Relaxed structures: Fm-3m Au(100) on P42/mbc PdSe(001)

16 cells of Au(100) on 1 of PdSe(001), with [01-1] along [100]; the film is strained by +0.2% and +0.2% in the plane and −0.3% along its normal. The learned potential PET-MAD placed the film on the substrate, for up to three pairs of terminations. DFT then relaxed up to 6 Å on each side of the interface, with the rest of the substrate held and the rest of the film rigid, and the same atoms of each slab alone.

The interface (Au96Pd84Se84), relaxed in r2SCAN+rVV10:
264
Lattice="11.6486 0 0 0 11.6486 0 0 0 50.4" pbc="T T F"
Pd 10.362 0.346 7.525
Pd 1.305 11.258 7.539
Pd 8.45 2.613 7.891
Pd 3.193 8.982 7.903
Se 1.117 4.652 8.614
Se 7.827 4.783 8.646
Se 10.528 6.954 8.623
Se 2.097 1.542 8.685
Se 3.822 6.82 8.667
Se 9.543 10.087 8.687
Se 6.909 1.041 8.827
Se 4.728 10.583 8.802
Se 4.578 3.84 8.934
Pd 10.295 4.548 8.881
Pd 1.351 7.054 8.896
Se 7.072 7.784 8.932
Pd 4.485 1.405 8.995
Pd 7.15 10.222 8.977
Se 10.492 2.104 9.072
Se 1.147 9.497 9.08
Pd 2.668 4.202 10.481
Pd 8.984 7.452 10.483
Pd 8.55 1.649 10.582
Pd 6.356 4.334 10.565
Pd 5.296 7.303 10.573
Pd 3.091 9.992 10.574
Pd 0.622 1.546 10.652
Pd 11.021 10.093 10.652
Se 4.518 3.783 12.105
Se 7.135 7.867 12.106
Se 10.388 2.063 12.184
Se 1.26 9.584 12.184
Se 6.963 1.124 12.314
Pd 4.521 1.325 12.282
Pd 10.325 4.515 12.327
Se 1.119 4.692 12.285
Se 10.53 6.956 12.287
Pd 1.322 7.13 12.324
Pd 7.124 10.322 12.29
Se 4.683 10.523 12.304
Se 2.105 1.283 12.532
Se 7.883 4.546 12.495
Se 3.765 7.102 12.498
Se 9.54 10.367 12.534
Pd 10.135 0.525 14.066
Pd 7.484 2.697 14.066
Pd 1.66 3.127 14.066
Pd 4.311 5.299 14.066
Pd 7.338 6.35 14.066
Pd 9.989 8.522 14.066
Pd 4.165 8.951 14.066
Pd 1.513 11.123 14.066
Se 2.063 1.281 15.647
Se 7.888 4.544 15.647
Se 3.761 7.105 15.647
Se 9.585 10.368 15.647
Se 6.948 1.124 15.822
Pd 4.51 1.314 15.822
Pd 10.335 4.51 15.822
Se 1.124 4.7 15.822
Se 10.525 6.948 15.822
Pd 1.314 7.138 15.822
Pd 7.138 10.335 15.822
Se 4.7 10.525 15.822
Se 10.368 2.063 15.997
Se 4.544 3.761 15.997
Se 7.105 7.888 15.997
Se 1.281 9.585 15.997
Pd 0.525 1.513 17.578
Pd 8.522 1.66 17.578
Pd 2.697 4.165 17.578
Pd 6.35 4.311 17.578
Pd 5.299 7.338 17.578
Pd 8.951 7.484 17.578
Pd 3.127 9.989 17.578
Pd 11.123 10.135 17.578
Se 10.368 2.063 19.16
Se 4.544 3.761 19.16
Se 7.105 7.888 19.16
Se 1.281 9.585 19.16
Se 6.948 1.124 19.335
Pd 4.51 1.314 19.335
Pd 10.335 4.51 19.335
Se 1.124 4.7 19.335
Se 10.525 6.948 19.335
Pd 1.314 7.138 19.335
Pd 7.138 10.335 19.335
Se 4.7 10.525 19.335
Se 2.063 1.281 19.51
Se 7.888 4.544 19.51
Se 3.761 7.105 19.51
Se 9.585 10.368 19.51
Pd 10.135 0.525 21.091
Pd 7.484 2.697 21.091
Pd 1.66 3.127 21.091
Pd 4.311 5.299 21.091
Pd 7.338 6.35 21.091
Pd 9.989 8.522 21.091
Pd 4.165 8.951 21.091
Pd 1.513 11.123 21.091
Se 2.063 1.281 22.672
Se 7.888 4.544 22.672
Se 3.761 7.105 22.672
Se 9.585 10.368 22.672
Se 6.948 1.124 22.848
Pd 4.51 1.314 22.848
Pd 10.335 4.51 22.848
Se 1.124 4.7 22.848
Se 10.525 6.948 22.848
Pd 1.314 7.138 22.848
Pd 7.138 10.335 22.848
Se 4.7 10.525 22.848
Se 10.368 2.063 23.023
Se 4.544 3.761 23.023
Se 7.105 7.888 23.023
Se 1.281 9.585 23.023
Pd 0.525 1.513 24.604
Pd 8.522 1.66 24.604
Pd 2.697 4.165 24.604
Pd 6.35 4.311 24.604
Pd 5.299 7.338 24.604
Pd 8.951 7.484 24.604
Pd 3.127 9.989 24.604
Pd 11.123 10.135 24.604
Se 7.11 7.928 26.14
Se 10.379 2.066 26.184
Se 4.548 3.794 26.185
Se 1.287 9.633 26.203
Se 4.748 10.573 26.264
Se 6.992 1.148 26.406
Pd 4.548 1.358 26.389
Pd 10.348 4.515 26.38
Se 1.128 4.745 26.375
Se 10.503 6.969 26.415
Pd 1.292 7.18 26.354
Pd 7.188 10.358 26.362
Se 2.098 1.367 26.545
Se 7.901 4.514 26.492
Se 3.734 7.126 26.476
Se 9.628 10.354 26.602
Pd 7.39 6.39 28
Pd 4.224 8.987 27.992
Pd 10.245 0.548 28.144
Pd 4.327 5.359 28.078
Pd 1.647 11.191 28.126
Pd 7.551 2.725 28.159
Pd 1.753 3.235 28.17
Pd 10.095 8.538 28.247
Se 7.999 4.642 29.616
Se 5.013 10.614 29.555
Se 2.211 1.379 29.707
Se 3.911 7.199 29.669
Pd 4.7 1.431 29.774
Pd 10.558 4.541 29.817
Pd 7.476 10.355 29.807
Se 9.9 10.411 29.824
Pd 1.48 7.191 29.922
Se 7.654 7.881 29.916
Se 7.141 1.146 30.005
Se 10.873 2.038 29.959
Se 4.524 3.837 30.008
Se 1.321 4.737 30.049
Se 10.71 6.981 30.045
Se 1.27 9.622 30.025
Pd 5.984 5.752 30.642
Pd 8.771 2.735 30.991
Pd 5.597 8.652 31.004
Pd 3.102 11.028 30.987
Au 1.561 1.239 32.495
Au 1.463 4.125 32.54
Au 10.099 10.071 32.459
Au 4.402 1.238 32.63
Au 10.369 1.233 32.578
Au 4.354 4.145 32.575
Au 10.245 7.228 32.557
Au 7.209 1.285 32.694
Au 7.254 4.265 32.691
Au 10.249 4.328 32.653
Au 4.289 6.991 32.706
Au 1.472 7.067 32.689
Au 7.339 7.157 32.667
Au 1.294 9.942 32.681
Au 7.28 10.088 32.665
Au 4.368 9.931 33.007
Au 0.053 2.749 34.608
Au 2.917 2.733 34.618
Au 8.78 2.777 34.609
Au 8.781 8.619 34.639
Au 0.005 11.497 34.642
Au 8.792 11.528 34.625
Au 5.815 2.767 34.682
Au 2.908 5.578 34.685
Au 0.018 5.665 34.676
Au 5.828 5.652 34.695
Au 8.777 5.72 34.653
Au 11.598 8.581 34.691
Au 2.855 11.509 34.714
Au 5.866 11.518 34.749
Au 2.841 8.493 34.759
Au 5.898 8.517 34.775
Au 1.452 1.313 36.721
Au 4.372 1.301 36.722
Au 7.323 1.324 36.711
Au 10.211 1.321 36.683
Au 1.46 4.185 36.711
Au 4.38 4.192 36.723
Au 7.313 4.21 36.699
Au 10.206 4.205 36.692
Au 1.444 7.089 36.743
Au 4.372 7.099 36.735
Au 7.322 7.106 36.734
Au 10.201 7.128 36.721
Au 1.445 10.034 36.723
Au 4.368 10.029 36.704
Au 7.318 10.05 36.725
Au 10.199 10.063 36.718
Au 0.012 2.752 38.751
Au 2.924 2.752 38.751
Au 5.836 2.752 38.751
Au 8.748 2.752 38.751
Au 0.012 5.665 38.751
Au 2.924 5.665 38.751
Au 5.836 5.665 38.751
Au 8.748 5.665 38.751
Au 0.012 8.577 38.751
Au 2.924 8.577 38.751
Au 5.836 8.577 38.751
Au 8.748 8.577 38.751
Au 0.012 11.489 38.751
Au 2.924 11.489 38.751
Au 5.836 11.489 38.751
Au 8.748 11.489 38.751
Au 1.462 1.286 40.812
Au 4.375 1.286 40.812
Au 7.287 1.286 40.812
Au 10.199 1.286 40.812
Au 1.462 4.199 40.812
Au 4.375 4.199 40.812
Au 7.287 4.199 40.812
Au 10.199 4.199 40.812
Au 1.462 7.111 40.812
Au 4.375 7.111 40.812
Au 7.287 7.111 40.812
Au 10.199 7.111 40.812
Au 1.462 10.023 40.812
Au 4.375 10.023 40.812
Au 7.287 10.023 40.812
Au 10.199 10.023 40.812
Au 0.008 2.744 42.842
Au 2.92 2.744 42.842
Au 5.832 2.744 42.842
Au 8.745 2.744 42.842
Au 0.008 5.656 42.842
Au 2.92 5.656 42.842
Au 5.832 5.656 42.842
Au 8.745 5.656 42.842
Au 0.008 8.568 42.842
Au 2.92 8.568 42.842
Au 5.832 8.568 42.842
Au 8.745 8.568 42.842
Au 0.008 11.48 42.842
Au 2.92 11.48 42.842
Au 5.832 11.48 42.842
Au 8.745 11.48 42.842

The strained slab of Fm-3m Au(100) alone (Au96), relaxed in r2SCAN+rVV10:
96
Lattice="11.6486 0 0 0 11.6486 0 0 0 24" pbc="T T F"
Au 1.483 1.31 6.957
Au 4.399 1.311 6.957
Au 7.311 1.311 6.957
Au 10.222 1.311 6.957
Au 1.486 4.221 6.956
Au 4.398 4.224 6.956
Au 7.309 4.223 6.956
Au 10.22 4.222 6.956
Au 1.486 7.136 6.957
Au 4.398 7.135 6.957
Au 7.309 7.135 6.956
Au 10.222 7.136 6.956
Au 1.485 10.047 6.957
Au 4.399 10.047 6.958
Au 7.311 10.047 6.957
Au 10.223 10.047 6.957
Au 0.025 2.768 8.964
Au 2.938 2.766 8.963
Au 5.85 2.767 8.964
Au 8.761 2.767 8.965
Au 0.025 5.678 8.962
Au 2.936 5.678 8.964
Au 5.849 5.679 8.964
Au 8.761 5.679 8.963
Au 0.026 8.591 8.964
Au 2.938 8.591 8.964
Au 5.85 8.591 8.964
Au 8.762 8.591 8.964
Au 0.025 11.503 8.965
Au 2.938 11.503 8.963
Au 5.85 11.504 8.964
Au 8.762 11.504 8.964
Au 1.475 1.312 11.002
Au 4.387 1.311 11.002
Au 7.299 1.312 11.003
Au 10.212 1.311 11.003
Au 1.475 4.224 11.002
Au 4.386 4.223 11.002
Au 7.299 4.224 11.002
Au 10.211 4.224 11.003
Au 1.474 7.135 11.002
Au 4.386 7.135 11.003
Au 7.299 7.136 11.002
Au 10.211 7.135 11.002
Au 1.475 10.048 11.003
Au 4.387 10.048 11.002
Au 7.3 10.048 11.002
Au 10.211 10.047 11.003
Au 0.013 2.766 13.03
Au 2.925 2.766 13.03
Au 5.837 2.766 13.03
Au 8.749 2.766 13.03
Au 0.013 5.678 13.03
Au 2.925 5.678 13.03
Au 5.837 5.678 13.03
Au 8.749 5.678 13.03
Au 0.013 8.591 13.03
Au 2.925 8.591 13.03
Au 5.837 8.591 13.03
Au 8.749 8.591 13.03
Au 0.013 11.503 13.03
Au 2.925 11.503 13.03
Au 5.837 11.503 13.03
Au 8.749 11.503 13.03
Au 1.464 1.3 15.09
Au 4.376 1.3 15.09
Au 7.288 1.3 15.09
Au 10.2 1.3 15.09
Au 1.464 4.213 15.09
Au 4.376 4.213 15.09
Au 7.288 4.213 15.09
Au 10.2 4.213 15.09
Au 1.464 7.125 15.09
Au 4.376 7.125 15.09
Au 7.288 7.125 15.09
Au 10.2 7.125 15.09
Au 1.464 10.037 15.09
Au 4.376 10.037 15.09
Au 7.288 10.037 15.09
Au 10.2 10.037 15.09
Au 0.009 2.758 17.121
Au 2.922 2.758 17.121
Au 5.834 2.758 17.121
Au 8.746 2.758 17.121
Au 0.009 5.67 17.121
Au 2.922 5.67 17.121
Au 5.834 5.67 17.121
Au 8.746 5.67 17.121
Au 0.009 8.582 17.121
Au 2.922 8.582 17.121
Au 5.834 8.582 17.121
Au 8.746 8.582 17.121
Au 0.009 11.494 17.121
Au 2.922 11.494 17.121
Au 5.834 11.494 17.121
Au 8.746 11.494 17.121
